Relaxed structures: K2PbPCl

In K2PbPCl, a fraction x of the Cl atoms was replaced by Br. Every composition used one cell of 10 atoms with 2 of these sites, and the atoms and the lattice relaxed.

K2PbPCl (Cmmm), relaxed in PBE (GPAW) (doubtful: the k-mesh, or the interpolation on it, may be too coarse):
{"group": "Cmmm", "cell": {"a": 6.522, "b": 10.139, "c": 5.235}, "sites": [["Cl", "2a", 0, 0, 0], ["K", "4j", 0, 0.1676, 0.5], ["P", "2c", 0, 0.5, 0.5], ["Pb", "2b", 0, 0.5, 0]]}

K2PbPCl (Cmmm), relaxed in PW91 (VASP) (doubtful: the k-mesh, or the interpolation on it, may be too coarse):
{"group": "Cmmm", "cell": {"a": 6.451, "b": 10.153, "c": 5.283}, "sites": [["Cl", "2a", 0, 0, 0], ["K", "4j", 0, 0.1667, 0.5], ["P", "2c", 0, 0.5, 0.5], ["Pb", "2b", 0, 0.5, 0]]}

K2PbPCl (Cmmm), relaxed in r2SCAN (VASP) (doubtful: the k-mesh, or the interpolation on it, may be too coarse):
{"group": "Cmmm", "cell": {"a": 6.377, "b": 10.058, "c": 5.217}, "sites": [["Cl", "2a", 0, 0, 0], ["K", "4j", 0, 0.1664, 0.5], ["P", "2c", 0, 0.5, 0.5], ["Pb", "2b", 0, 0.5, 0]]}

K2PbPCl (Cmmm), relaxed in PBE+D3 (SIESTA) (doubtful: the k-mesh, or the interpolation on it, may be too coarse):
{"group": "Cmmm", "cell": {"a": 6.434, "b": 9.966, "c": 5.29}, "sites": [["Cl", "2a", 0, 0, 0], ["K", "4j", 0, 0.1687, 0.5], ["P", "2c", 0, 0.5, 0.5], ["Pb", "2b", 0, 0.5, 0]]}

K4Pb2P2BrCl (Immm), unstable to distortion according to a learned potential, relaxed in PW91 (VASP) (doubtful: the k-mesh, or the interpolation on it, may be too coarse):
{"group": "Immm", "cell": {"a": 6.579, "b": 10.196, "c": 10.618}, "sites": [["Br", "2a", 0, 0, 0], ["Cl", "2c", 0, 0, 0.5], ["K", "8l", 0, 0.1703, 0.2614], ["P", "4j", 0, 0.5, 0.2482], ["Pb", "2b", 0, 0.5, 0.5], ["Pb", "2d", 0, 0.5, 0]]}

K4Pb2P2BrCl (Immm), unstable to distortion according to a learned potential, relaxed in r2SCAN (VASP) (doubtful: the k-mesh, or the interpolation on it, may be too coarse):
{"group": "Immm", "cell": {"a": 6.495, "b": 10.111, "c": 10.487}, "sites": [["Br", "2a", 0, 0, 0], ["Cl", "2c", 0, 0, 0.5], ["K", "8l", 0, 0.17, 0.2608], ["P", "4j", 0, 0.5, 0.2478], ["Pb", "2b", 0, 0.5, 0.5], ["Pb", "2d", 0, 0.5, 0]]}

K4Pb2P2BrCl (Immm), unstable to distortion according to a learned potential, relaxed in PBE+D3 (SIESTA) (doubtful: the k-mesh, or the interpolation on it, may be too coarse):
{"group": "Immm", "cell": {"a": 6.522, "b": 9.999, "c": 10.673}, "sites": [["Br", "2a", 0, 0, 0], ["Cl", "2c", 0, 0, 0.5], ["K", "8l", 0, 0.1719, 0.2625], ["P", "4j", 0, 0.5, 0.2481], ["Pb", "2b", 0, 0.5, 0.5], ["Pb", "2d", 0, 0.5, 0]]}

K2PbPBr (Cmmm), relaxed in PBE (GPAW) (doubtful: the k-mesh, or the interpolation on it, may be too coarse):
{"group": "Cmmm", "cell": {"a": 6.775, "b": 10.277, "c": 5.279}, "sites": [["Br", "2a", 0, 0, 0], ["K", "4j", 0, 0.1754, 0.5], ["P", "2c", 0, 0.5, 0.5], ["Pb", "2b", 0, 0.5, 0]]}

K2PbPBr (Cmmm), relaxed in PW91 (VASP) (doubtful: the k-mesh, or the interpolation on it, may be too coarse):
{"group": "Cmmm", "cell": {"a": 6.694, "b": 10.262, "c": 5.337}, "sites": [["Br", "2a", 0, 0, 0], ["K", "4j", 0, 0.1739, 0.5], ["P", "2c", 0, 0.5, 0.5], ["Pb", "2b", 0, 0.5, 0]]}

K2PbPBr (Cmmm), relaxed in r2SCAN (VASP) (doubtful: the k-mesh, or the interpolation on it, may be too coarse):
{"group": "Cmmm", "cell": {"a": 6.608, "b": 10.191, "c": 5.267}, "sites": [["Br", "2a", 0, 0, 0], ["K", "4j", 0, 0.1738, 0.5], ["P", "2c", 0, 0.5, 0.5], ["Pb", "2b", 0, 0.5, 0]]}

K2PbPBr (Cmmm), relaxed in PBE+D3 (SIESTA) (doubtful: the k-mesh, or the interpolation on it, may be too coarse):
{"group": "Cmmm", "cell": {"a": 6.606, "b": 10.042, "c": 5.386}, "sites": [["Br", "2a", 0, 0, 0], ["K", "4j", 0, 0.1746, 0.5], ["P", "2c", 0, 0.5, 0.5], ["Pb", "2b", 0, 0.5, 0]]}
